Relaxed structures from a DFT study of S on O's site near the interface of amorphous Al2O3 on monolayer MoS2

They can include metastable forms and reference structures, such as a clean host or a free molecule. Learned potentials proposed many of the starting structures, and made any amorphous part.

A periodic cell (Al120H16Mo32O188S64), relaxed in HSE06+D3(BJ):
420
Lattice="12.6898 10.9897 0 -12.6898 10.9897 0 0 0 19.6064" pbc="T T T"
S 0.403 7.216 1.545
S 0.403 18.206 1.545
S 0.378 1.743 1.621
S -4.362 4.471 1.559
S -1.18 4.471 1.56
S 1.977 4.467 1.585
S 5.155 4.468 1.562
S -5.948 7.216 1.567
S -2.782 7.227 1.559
S 3.581 7.208 1.558
S 6.742 7.216 1.567
S -10.687 9.958 1.573
S -7.525 9.962 1.562
S -4.362 9.965 1.564
S -1.215 9.967 1.573
S 2.003 9.958 1.573
S 5.165 9.962 1.562
S 8.328 9.965 1.564
S 11.474 9.967 1.573
S -9.112 12.718 1.561
S -5.947 12.716 1.56
S -2.776 12.715 1.568
S 0.378 12.732 1.621
S 3.578 12.718 1.561
S 6.743 12.716 1.56
S 9.914 12.715 1.568
S -4.362 15.461 1.559
S -1.18 15.461 1.56
S 1.977 15.457 1.585
S 5.155 15.458 1.562
S -2.782 18.216 1.559
S 3.581 18.198 1.558
Mo -2.772 3.566 3.099
Mo 0.393 3.574 3.134
Mo 3.572 3.554 3.108
Mo -4.36 6.3 3.098
Mo -1.186 6.309 3.084
Mo 1.988 6.307 3.096
Mo 5.157 6.294 3.105
Mo -9.103 9.035 3.098
Mo -5.942 9.05 3.104
Mo 0.384 9.045 3.086
Mo 3.587 9.035 3.098
Mo 6.748 9.05 3.104
Mo -2.781 9.053 3.111
Mo 9.909 9.053 3.111
Mo -10.698 11.804 3.098
Mo -7.531 11.797 3.098
Mo -4.366 11.796 3.1
Mo -1.198 11.792 3.115
Mo 1.991 11.804 3.098
Mo 5.158 11.797 3.098
Mo 8.324 11.796 3.1
Mo 11.492 11.792 3.115
Mo -5.948 14.545 3.102
Mo 3.572 14.544 3.108
Mo 6.742 14.545 3.102
Mo -2.772 14.555 3.099
Mo 0.393 14.564 3.134
Mo -4.36 17.289 3.098
Mo -1.186 17.299 3.084
Mo 1.988 17.296 3.096
Mo 5.157 17.284 3.105
Mo 0.384 20.034 3.086
S -4.359 4.47 4.641
S -1.199 4.505 4.631
S -5.944 7.215 4.64
S -2.769 7.216 4.631
S 0.397 7.221 4.628
S 3.573 7.211 4.642
S 6.746 7.215 4.64
S -10.712 9.948 4.592
S 1.978 9.948 4.592
S -7.529 9.966 4.64
S -4.363 9.97 4.649
S -1.186 9.959 4.644
S 5.16 9.966 4.64
S 8.326 9.97 4.649
S -9.112 12.706 4.631
S -5.949 12.713 4.641
S -2.782 12.723 4.633
S 3.577 12.706 4.631
S 6.741 12.713 4.641
S 9.907 12.723 4.633
S -7.531 15.454 4.646
S -4.359 15.46 4.641
S -1.198 15.495 4.631
S 5.158 15.454 4.646
S -2.769 18.206 4.631
S 0.398 18.211 4.628
S 3.573 18.201 4.642
S -1.186 20.948 4.644
S 0.399 1.724 4.65
S 1.993 4.488 4.652
S 0.399 12.713 4.65
S 1.993 15.478 4.652
H -10.707 10.618 6.596
H 1.982 10.618 6.596
H -4.341 6.965 6.78
H -4.341 17.954 6.78
H -3.621 12.956 7.071
H 9.069 12.956 7.071
O -1.286 3.497 7.332
H -9.465 13.302 7.332
H 3.225 13.302 7.332
O -1.286 14.487 7.332
O 2.259 2.615 7.371
O 2.259 13.605 7.371
O -10.406 10.882 7.474
O 2.284 10.882 7.474
O -1.023 6.559 7.697
O -4.161 6.878 7.722
O -2.116 9.122 7.665
O -1.023 17.549 7.697
O -4.161 17.868 7.722
O -2.116 20.112 7.665
O -0.329 0.628 7.84
O -0.329 11.618 7.84
O -7.957 13.019 7.787
O 4.733 13.019 7.787
O 0.765 8.876 7.868
O -3.22 12.625 7.875
O 9.47 12.625 7.875
O 0.765 19.866 7.868
O -6.05 15.547 8.015
O 6.639 15.547 8.015
O 3.859 4.777 8.119
Al -0.666 4.872 8.125
O 1.088 5.327 8.068
O 3.859 15.766 8.119
Al -0.666 15.862 8.125
O 1.088 16.316 8.068
Al 1.351 1.297 8.239
Al -1.422 2.02 8.178
Al -2.439 7.531 8.193
Al -0.676 9.857 8.228
Al 1.351 12.286 8.239
Al -1.422 13.01 8.178
Al -2.439 18.521 8.193
Al -0.676 20.847 8.228
Al 0.781 7.126 8.306
O 2.739 7.56 8.325
Al 0.781 18.115 8.306
O 2.739 18.549 8.325
O -8.127 9.886 8.435
O 4.563 9.886 8.435
Al -7.434 14.586 8.412
Al 5.256 14.586 8.412
Al 2.208 4.038 8.485
Al -10.168 9.358 8.482
Al 2.522 9.358 8.482
Al 2.208 15.028 8.485
Al -5.562 6.067 8.615
O -7.069 7.128 8.593
O 5.621 7.128 8.593
Al -5.562 17.057 8.615
Al -7.52 11.593 8.702
Al 5.17 11.593 8.702
Al 3.965 6.402 8.778
Al 3.965 17.392 8.778
O -5.85 12.059 9.132
O 6.84 12.059 9.132
O 0.512 2.752 9.211
O 0.512 13.742 9.211
Al -7.161 8.721 9.377
Al 5.529 8.721 9.377
Al -4.13 12.383 9.403
Al 8.559 12.383 9.403
O -10.322 12.081 9.675
O 2.368 12.081 9.675
O -1.804 1.919 9.934
O -1.103 4.815 9.854
O -2.572 7.201 9.895
O -1.804 12.908 9.934
O -1.103 15.805 9.854
O -2.572 18.191 9.895
O 0.247 7.298 10.006
O -0.649 9.897 10.011
O 0.247 18.288 10.006
O -0.649 20.887 10.011
O 2.641 3.743 10.166
O -5.799 9.345 10.245
O 6.891 9.345 10.245
O -10.519 9.641 10.244
O 2.171 9.641 10.244
O -3.315 11.019 10.165
O 9.375 11.019 10.165
O -7.421 14.368 10.202
O 5.268 14.368 10.202
O 2.641 14.733 10.166
O -5.08 6.185 10.314
O -5.08 17.174 10.314
O 3.713 6.149 10.532
O -7.818 11.522 10.508
O 4.871 11.522 10.508
O 3.713 17.139 10.532
O -4.649 13.557 10.633
O 8.04 13.557 10.633
Al 1.625 2.37 10.658
Al -0.89 3.262 10.678
Al -1.148 6.388 10.748
Al 1.625 13.36 10.658
Al -0.89 14.252 10.678
Al -1.148 17.377 10.748
Al -1.454 11.271 10.81
Al 11.236 11.271 10.81
O -8.034 8.56 10.895
O 4.656 8.56 10.895
Al 0.59 8.833 10.906
Al -6.465 12.905 10.858
Al 6.225 12.905 10.858
Al 0.59 19.823 10.906
Al -9.55 11.12 10.953
Al 3.14 11.12 10.953
Al 4.009 4.438 11.111
Al -4.447 10.092 11.082
Al 8.242 10.092 11.082
Al 4.009 15.428 11.111
Al -3.739 7.133 11.314
Al -3.739 18.122 11.314
O 0.161 0.935 11.387
O 0.161 11.925 11.387
Al 3.431 7.547 11.637
Al 3.431 18.537 11.637
Al -7.046 9.952 11.737
Al 5.644 9.952 11.737
O 0.511 3.244 11.836
Al -5.836 5.603 11.785
O -3.509 8.824 11.831
O 9.181 8.824 11.831
O 0.511 14.234 11.836
Al -5.836 16.593 11.785
O -2.115 3.525 12.021
O -5.614 11.164 11.986
O 7.075 11.164 11.986
O -2.115 14.515 12.021
O -2.434 6.221 12.097
O 1.771 7.919 12.131
O -10.067 12.649 12.148
O 2.623 12.649 12.148
Al -3.829 14.107 12.058
Al 8.861 14.107 12.058
O -2.434 17.211 12.097
O 1.771 18.909 12.131
O -0.109 5.693 12.243
O -0.109 16.682 12.243
O 5.335 4.96 12.285
O -0.621 8.414 12.312
O 5.335 15.95 12.285
O -0.621 19.404 12.312
O -8.767 10.342 12.422
O 3.923 10.342 12.422
O -2.032 10.825 12.49
O 10.657 10.825 12.49
O 2.888 4.375 12.64
O -6.79 13.265 12.616
O 5.899 13.265 12.616
O 2.888 15.365 12.64
O -4.962 4.31 12.67
O -4.93 6.786 12.732
O 7.76 6.786 12.732
O -4.962 15.299 12.67
Al 0.766 1.542 12.912
Al 0.766 12.532 12.912
Al -2.125 9.109 13.008
Al -2.125 20.099 13.008
Al 1.017 4.429 13.091
Al -1.723 4.931 13.079
Al 0.471 7.16 13.12
Al 1.017 15.419 13.091
Al -1.723 15.921 13.079
Al 0.471 18.149 13.12
O -6.463 9.024 13.171
O 6.226 9.024 13.171
O -3.842 12.787 13.191
O 8.847 12.787 13.191
O 4.022 7.131 13.316
O 4.023 18.121 13.316
Al -5.58 12.237 13.602
Al 7.11 12.237 13.602
Al -9.476 13.697 13.615
Al 3.214 13.697 13.615
Al -2.347 12.035 13.697
Al 10.342 12.035 13.697
Al -6.584 14.798 13.676
Al 6.106 14.798 13.676
O -11.265 11.025 13.785
O 1.425 11.025 13.785
Al -9.53 10.835 13.864
Al 3.16 10.835 13.864
Al 3.401 5.591 14.003
Al 3.401 16.581 14.003
O -0.672 1.549 14.078
O 1.488 2.857 14.132
Al -4.554 5.714 14.088
O 1.571 5.878 14.127
Al -7.765 8.409 14.146
Al 4.925 8.409 14.146
O -0.672 12.539 14.078
O 1.488 13.846 14.132
Al -4.554 16.704 14.088
O 1.571 16.868 14.127
O -0.491 4.345 14.297
O -3.029 4.788 14.292
O -0.491 15.335 14.297
O -3.029 15.778 14.292
O -3.204 8.65 14.447
O 9.486 8.65 14.447
O 4.358 3.877 14.469
O 4.358 14.867 14.469
O -0.585 7.149 14.65
Al -5.185 9.146 14.733
Al 7.505 9.146 14.733
O -8.936 12.288 14.653
O 3.753 12.288 14.653
O -0.585 18.138 14.65
O -5.72 10.905 14.78
O 6.97 10.905 14.78
O -5.789 13.602 14.804
O 6.9 13.602 14.804
O -6.108 16.232 14.789
O 6.582 16.232 14.789
O -9.013 9.505 14.918
O 3.676 9.505 14.918
O -0.958 9.754 14.905
O -0.958 20.743 14.905
Al -12.413 10.95 15.096
Al 0.277 10.95 15.096
O -2.893 11.419 15.199
O 9.797 11.419 15.199
Al -0.083 2.832 15.375
Al -0.083 13.822 15.375
O -6.645 8.247 15.473
O 6.045 8.247 15.473
Al 0.074 5.643 15.647
Al 0.074 16.632 15.647
O -4.192 6.559 15.69
Al -2.532 7.125 15.729
O -4.192 17.549 15.69
Al -2.532 18.115 15.729
O 3.657 5.853 15.798
O 3.657 16.843 15.798
Al -2.756 4.346 16.015
Al -0.134 8.378 15.973
Al -2.637 9.794 15.999
Al 10.053 9.794 15.999
Al -2.756 15.336 16.015
Al -0.134 19.368 15.973
O 0.522 1.296 16.249
O -1.87 2.816 16.215
Al 4.453 4.328 16.228
O 1.166 9.628 16.189
O 0.522 12.286 16.249
O -1.87 13.806 16.215
Al 4.453 15.317 16.228
O 1.166 20.618 16.189
O -1.659 5.67 16.38
O -4.423 9.623 16.4
O 8.267 9.623 16.4
Al -8.584 12.427 16.399
Al 4.106 12.427 16.399
O -1.659 16.659 16.38
O 0.697 4.116 16.463
Al -9.792 9.528 16.492
Al 2.898 9.528 16.492
O 0.697 15.106 16.463
Al -5.566 5.505 16.567
O 0.985 7.004 16.593
Al -5.597 11.011 16.616
Al 7.093 11.011 16.616
Al -5.639 13.741 16.565
Al 7.05 13.741 16.565
Al -5.566 16.495 16.567
O 0.985 17.993 16.593
O -1.777 8.343 16.747
Al -2.817 12.381 16.662
Al 9.872 12.381 16.662
O -1.777 19.333 16.747
O 3.385 3.015 16.807
O -4.327 4.129 16.761
O 3.385 14.005 16.807
O -4.327 15.118 16.761
O -6.929 12.301 16.863
O 5.761 12.301 16.863
O -6.753 15.074 17.031
O 5.937 15.074 17.031
Al 2.655 6.614 17.088
O -4.507 12.427 17.121
O 8.183 12.427 17.121
Al 2.655 17.603 17.088
Al -7.093 8.074 17.16
Al 5.597 8.074 17.16
O -9.66 11.191 17.191
O 3.03 11.191 17.191
O -9.031 8.138 17.293
O 3.659 8.138 17.293
O -2.1 10.984 17.462
O 10.589 10.984 17.462
Al 1.996 3.827 17.595
O -6.34 6.649 17.64
O 6.35 6.649 17.64
Al 1.996 14.816 17.595
O -6.711 9.777 17.672
O 5.979 9.777 17.672
Al -11.306 11.782 17.671
Al 1.384 11.782 17.671
H -1.329 10.856 18.039
H 11.361 10.856 18.039
O 2.632 5.295 18.188
O 2.632 16.285 18.188
H -7.204 10.206 18.374
H 5.486 10.206 18.374
O 1.558 2.369 18.547
O 1.558 13.359 18.547
O -12.332 10.849 18.683
O 0.357 10.849 18.683
H 0.614 10.05 19.135
H 0.614 21.039 19.135
H 1.034 2.377 19.363
H 1.034 13.367 19.363

A periodic cell (Al120H16Mo32O187S65, charge +2), relaxed in HSE06+D3(BJ):
420
Lattice="12.6898 10.9897 0 -12.6898 10.9897 0 0 0 19.6064" pbc="T T T"
S -2.981 3.879 1.589
S 0.189 3.891 1.603
S 3.366 3.899 1.611
S -4.577 6.637 1.578
S -1.401 6.643 1.584
S 1.773 6.649 1.604
S 4.945 6.636 1.608
S -9.35 9.384 1.631
S -6.173 9.391 1.597
S -2.988 9.398 1.587
S 0.183 9.379 1.631
S 3.359 9.378 1.617
S 6.534 9.375 1.62
S 9.712 9.386 1.644
S -7.76 12.13 1.614
S -4.579 12.14 1.615
S -1.401 12.146 1.623
S 4.942 12.121 1.601
S 8.121 12.123 1.609
S 11.29 12.124 1.631
S -6.16 14.881 1.616
S -2.988 14.886 1.632
S 0.186 14.893 1.623
S 3.363 14.891 1.601
S 6.53 14.875 1.582
S -4.574 17.62 1.635
S 1.766 17.644 1.627
S 4.94 17.631 1.588
S -10.921 12.122 1.67
S 1.773 12.121 1.652
S -1.408 17.645 1.704
S 0.166 20.367 1.679
Mo -1.399 2.98 3.148
Mo -6.165 5.717 3.12
Mo -2.986 5.718 3.114
Mo 0.183 5.732 3.131
Mo 3.355 5.729 3.143
Mo -7.741 8.461 3.143
Mo -4.574 8.476 3.116
Mo -1.417 8.468 3.135
Mo -6.169 11.214 3.146
Mo -2.991 11.215 3.145
Mo 6.529 11.217 3.146
Mo 4.948 13.964 3.129
Mo 8.114 13.967 3.13
Mo 3.367 16.722 3.14
Mo 0.177 0.234 3.188
Mo 1.781 2.994 3.156
Mo 6.513 5.719 3.161
Mo 1.767 8.466 3.157
Mo 4.945 8.461 3.156
Mo 8.115 8.473 3.164
Mo -9.329 11.215 3.172
Mo 0.175 11.214 3.161
Mo 3.366 11.21 3.155
Mo 9.694 11.224 3.171
Mo -7.749 13.965 3.151
Mo -4.576 13.965 3.162
Mo -1.397 13.974 3.17
Mo 1.785 13.974 3.151
Mo -3.013 16.688 3.195
Mo 0.22 16.704 3.183
Mo -1.413 19.496 3.229
Mo 1.766 19.457 3.187
S -4.572 6.638 4.638
S -2.992 3.899 4.67
S 0.193 3.911 4.67
S 3.361 3.911 4.685
S -1.417 6.635 4.658
S 1.76 6.637 4.687
S 4.927 6.635 4.697
S -9.313 9.369 4.696
S -6.152 9.376 4.675
S -3 9.378 4.671
S 0.165 9.375 4.687
S 3.356 9.372 4.689
S 6.522 9.391 4.696
S 9.664 9.416 4.726
S -7.743 12.133 4.691
S -4.581 12.122 4.685
S -1.408 12.132 4.693
S 1.767 12.138 4.676
S 4.946 12.137 4.675
S -10.922 12.163 4.693
S 8.1 12.154 4.688
S 11.279 12.16 4.707
S -6.174 14.873 4.696
S -2.996 14.857 4.718
S 0.221 14.871 4.688
S 3.379 14.892 4.669
S 6.529 14.882 4.664
S -4.606 17.628 4.696
S -1.395 17.611 4.703
S 1.803 17.623 4.713
S 4.961 17.621 4.676
S 0.196 20.401 4.738
H -10.168 10.747 6.522
H 2.53 10.832 6.564
S -1.351 17.285 6.69
H -3.856 6.961 6.773
H 8.348 7.385 6.822
H -3.548 12.348 6.919
H 9.579 13.347 7.16
O -0.84 14.393 7.242
O 2.647 2.713 7.365
O -0.947 3.637 7.35
O -9.965 10.955 7.436
O 2.617 13.766 7.351
O 2.689 11.019 7.493
H -8.611 13.264 7.513
H 4.178 13.255 7.474
O -1.69 20.29 7.61
O -0.614 6.693 7.731
O -3.686 6.987 7.726
O -1.719 9.271 7.708
O -3.035 12.53 7.709
O 0.107 0.711 7.812
O 0.041 11.712 7.812
O 9.909 12.768 7.849
O -7.62 13.128 7.807
O 5.133 13.15 7.783
O -4.14 18.359 7.77
O 1.139 8.991 7.888
Al -1.284 12.913 7.944
O 1.22 19.881 7.863
O -5.664 15.682 8.021
O 7.187 15.66 8.037
O 4.445 15.943 8.005
O 1.495 16.42 8.04
O 4.249 4.885 8.115
Al -0.285 4.989 8.146
O 1.474 5.428 8.089
Al -2.42 18.873 8.145
Al -0.938 2.151 8.226
Al -2.018 7.675 8.236
Al -10.907 12.403 8.156
Al 1.713 12.475 8.163
Al -0.21 20.935 8.194
Al 1.156 7.229 8.324
O 3.083 7.681 8.331
Al -0.267 9.981 8.263
Al 2.837 15.206 8.272
Al 0.072 15.316 8.346
O 3.265 18.647 8.336
Al 2.6 4.11 8.412
O -7.715 9.982 8.427
O 4.971 9.996 8.406
Al 5.798 14.745 8.43
Al -7.046 14.75 8.446
Al 1.492 18.202 8.412
Al -9.691 9.49 8.471
Al 2.845 9.475 8.477
Al -5.047 6.195 8.64
O 5.895 7.226 8.622
O -6.552 7.267 8.587
Al -5.293 17.217 8.637
Al 5.612 11.644 8.699
Al 4.264 6.502 8.796
Al -7.131 11.669 8.752
Al 4.53 17.522 8.78
O 7.231 12.233 9.05
O -5.501 12.221 9.109
O 0.771 2.803 9.211
O 0.828 13.911 9.229
Al -6.724 8.841 9.391
Al 5.859 8.816 9.389
Al -3.729 12.517 9.404
Al 8.988 12.509 9.37
O -9.968 12.16 9.648
O 2.612 12.255 9.683
O -1.695 13.011 9.695
O -2.225 18.236 9.733
O -0.749 15.778 9.816
O -0.753 4.935 9.868
O -2.185 7.352 9.935
O 0.574 18.329 9.906
O -1.474 2 9.969
O 0.62 7.42 10.021
O 3.118 14.963 10.004
O -0.275 20.959 9.97
O 2.964 3.817 10.127
O -0.262 10.058 10.056
O 9.72 11.079 10.095
O 7.224 9.462 10.236
O -10.14 9.715 10.209
O 2.524 9.802 10.236
O -3.026 11.082 10.183
O -7.082 14.462 10.198
O 5.693 14.511 10.183
O -5.417 9.482 10.284
O -4.758 17.304 10.31
O -4.668 6.308 10.353
O 5.211 11.714 10.438
O 4.016 6.24 10.539
O -7.469 11.618 10.522
O 4.171 17.273 10.499
Al 1.932 2.445 10.621
O 8.413 13.643 10.627
Al 2.096 13.686 10.58
Al -0.814 17.363 10.63
Al -0.57 3.379 10.691
O -4.317 13.654 10.651
Al -0.575 14.079 10.703
Al -0.775 6.504 10.775
Al -1.288 11.318 10.785
Al 11.61 11.35 10.788
O -7.658 8.68 10.868
O 4.989 8.667 10.907
Al 0.953 8.941 10.928
Al 3.485 11.3 10.908
Al -6.106 13.018 10.881
Al 6.614 13.011 10.858
Al 0.935 19.899 10.868
Al -9.221 11.233 10.965
Al 4.313 4.524 11.106
Al 8.599 10.196 11.065
Al 4.432 15.578 11.103
Al -4.101 10.19 11.189
Al -3.394 18.209 11.268
O 0.544 0.981 11.376
Al -3.349 7.26 11.363
O 0.054 12.355 11.361
Al 3.779 7.631 11.65
Al 3.809 18.662 11.619
O 0.841 3.318 11.831
Al -5.446 5.728 11.812
O 9.567 8.905 11.761
Al 5.99 10.044 11.751
Al -6.711 10.071 11.755
O 0.937 14.424 11.76
Al -5.506 16.713 11.79
O -3.146 8.928 11.911
O -2.104 17.233 11.945
O -1.777 3.638 12.038
O -5.291 11.29 12.018
O 7.409 11.275 11.952
O -1.773 14.545 12.015
O 2.115 18.96 12.039
Al -3.483 3.223 12.063
O -2.063 6.328 12.119
O 2.135 8.049 12.142
O -9.721 12.743 12.131
O 2.932 12.813 12.06
Al -3.506 14.218 12.076
O 0.258 5.792 12.237
O 0.216 16.799 12.195
O 5.662 5.067 12.262
O -0.261 8.52 12.317
O 5.714 16.081 12.289
O -0.258 19.527 12.277
O -8.445 10.425 12.422
O 4.29 10.538 12.371
O -1.765 10.91 12.504
O 10.978 10.935 12.453
O 3.222 4.462 12.627
O -6.478 13.381 12.623
O 6.245 13.381 12.599
O 3.261 15.486 12.576
O -4.61 4.411 12.679
O -4.64 15.413 12.668
O -4.564 17.889 12.713
O -4.562 6.901 12.776
Al 1.042 12.729 12.812
Al 1.11 1.638 12.901
Al -1.379 16.007 13.013
Al -1.757 20.216 13.005
Al 1.355 4.52 13.084
Al -1.386 5.039 13.104
Al 0.834 7.257 13.121
Al -1.729 9.223 13.116
Al 1.363 15.561 13.058
Al 0.805 18.253 13.075
O -6.129 9.136 13.179
O 6.563 9.114 13.165
O -3.535 12.908 13.215
O 9.178 12.886 13.182
O 4.371 7.218 13.32
O -8.325 7.254 13.3
O 1.713 11.163 13.611
Al 7.447 12.348 13.6
Al -5.268 12.354 13.629
Al -9.138 13.795 13.606
Al 3.538 13.814 13.58
Al 10.679 12.139 13.677
Al -2.031 12.153 13.685
Al -6.266 14.918 13.675
Al 6.453 14.91 13.675
Al 3.457 10.938 13.805
O -10.923 11.13 13.785
Al -9.193 10.94 13.871
Al 3.736 5.683 14.012
O -0.348 12.655 14.048
Al 3.749 16.696 13.982
O -0.337 1.649 14.061
O 1.826 2.953 14.123
Al -4.216 5.828 14.133
O 1.92 5.975 14.119
Al 5.261 8.501 14.148
O 1.814 13.976 14.074
Al -4.226 16.82 14.079
O 1.922 16.989 14.073
Al -7.429 8.522 14.157
O -0.154 15.449 14.25
O -2.68 15.922 14.244
O -0.151 4.451 14.298
O -2.694 4.904 14.315
O 9.81 8.759 14.411
O 4.685 14.975 14.443
O -2.887 8.733 14.509
O -8.01 14.982 14.472
O -0.234 7.249 14.634
O 4.034 12.392 14.612
O -0.252 18.242 14.604
Al 7.842 9.245 14.728
O -8.598 12.395 14.656
O -5.779 5.346 14.801
Al -4.855 9.253 14.764
O -0.644 9.85 14.796
O -5.4 11.013 14.798
O 7.301 11.005 14.756
O -5.483 13.722 14.811
O 7.23 13.707 14.798
O -5.786 16.359 14.772
O -0.632 20.845 14.841
O -8.681 9.613 14.928
O 3.993 9.614 14.858
Al 0.596 11.069 14.977
Al -12.087 11.056 15.082
O -2.562 11.522 15.19
O 10.126 11.525 15.177
Al 0.244 13.929 15.338
Al 0.246 2.937 15.37
O -6.313 8.345 15.483
O 6.374 8.36 15.473
Al 0.389 16.739 15.617
Al 0.402 5.756 15.651
O -3.874 6.653 15.747
O -3.868 17.667 15.674
Al -2.208 18.225 15.702
O 3.984 5.958 15.81
Al -2.228 7.249 15.776
O 3.979 16.944 15.783
Al 0.205 8.489 15.928
Al 0.196 19.468 15.93
Al -2.431 4.46 16.038
O 1.499 9.743 16.042
Al -2.331 9.914 16.023
Al 10.377 9.905 15.982
Al -2.428 15.45 15.974
O 0.843 1.401 16.244
O -1.545 2.925 16.21
Al 4.777 4.434 16.237
O -11.209 9.73 16.163
O 0.863 12.378 16.176
O -1.544 13.919 16.173
Al 4.777 15.418 16.208
O -1.333 16.771 16.348
O -1.331 5.793 16.391
Al 3.212 9.634 16.437
O -4.108 9.743 16.432
O 8.595 9.726 16.382
Al -8.268 12.535 16.409
Al 4.412 12.528 16.359
O 1.019 15.211 16.418
O 1.023 4.227 16.457
Al -9.482 9.638 16.495
Al -5.252 5.605 16.597
O 1.318 7.127 16.585
Al -5.283 11.13 16.633
Al 7.414 11.114 16.595
Al -2.494 12.5 16.645
Al 10.192 12.488 16.643
Al 7.37 13.843 16.561
Al -5.315 13.862 16.567
Al -5.242 16.619 16.558
O 1.307 18.091 16.553
O -1.418 8.485 16.735
O -3.997 15.239 16.725
O -1.443 19.444 16.707
O -4.006 4.226 16.776
O 6.068 12.401 16.826
O -8.983 14.115 16.821
O 3.698 14.108 16.777
O -6.612 12.421 16.879
O -6.422 15.199 17.031
O 6.251 15.171 17.03
Al 2.98 6.729 17.091
O -4.181 12.55 17.113
O 8.501 12.525 17.103
Al 2.97 17.704 17.073
Al -6.783 8.18 17.168
Al 5.922 8.194 17.159
O -9.357 11.304 17.201
O 3.338 11.291 17.154
O -8.722 8.241 17.29
O 3.982 8.262 17.263
O 10.91 11.086 17.436
O -1.784 11.104 17.456
Al 2.316 3.949 17.596
O 6.683 6.773 17.64
Al 1.686 11.884 17.625
Al 2.308 14.923 17.561
O -6.04 6.752 17.659
O -6.415 9.894 17.665
O 6.306 9.902 17.66
Al -11.006 11.902 17.685
H -0.983 10.97 17.997
H 11.69 10.967 18.007
O 2.939 5.417 18.203
O 2.926 16.388 18.178
H -6.947 10.347 18.321
H 5.747 10.375 18.279
O 1.837 13.467 18.507
O 1.842 2.502 18.555
O 0.646 10.9 18.557
O -12.056 10.953 18.648
H 0.818 10.242 19.227
H 0.816 21.174 19.183
H 1.373 13.519 19.347
H 1.308 2.587 19.351
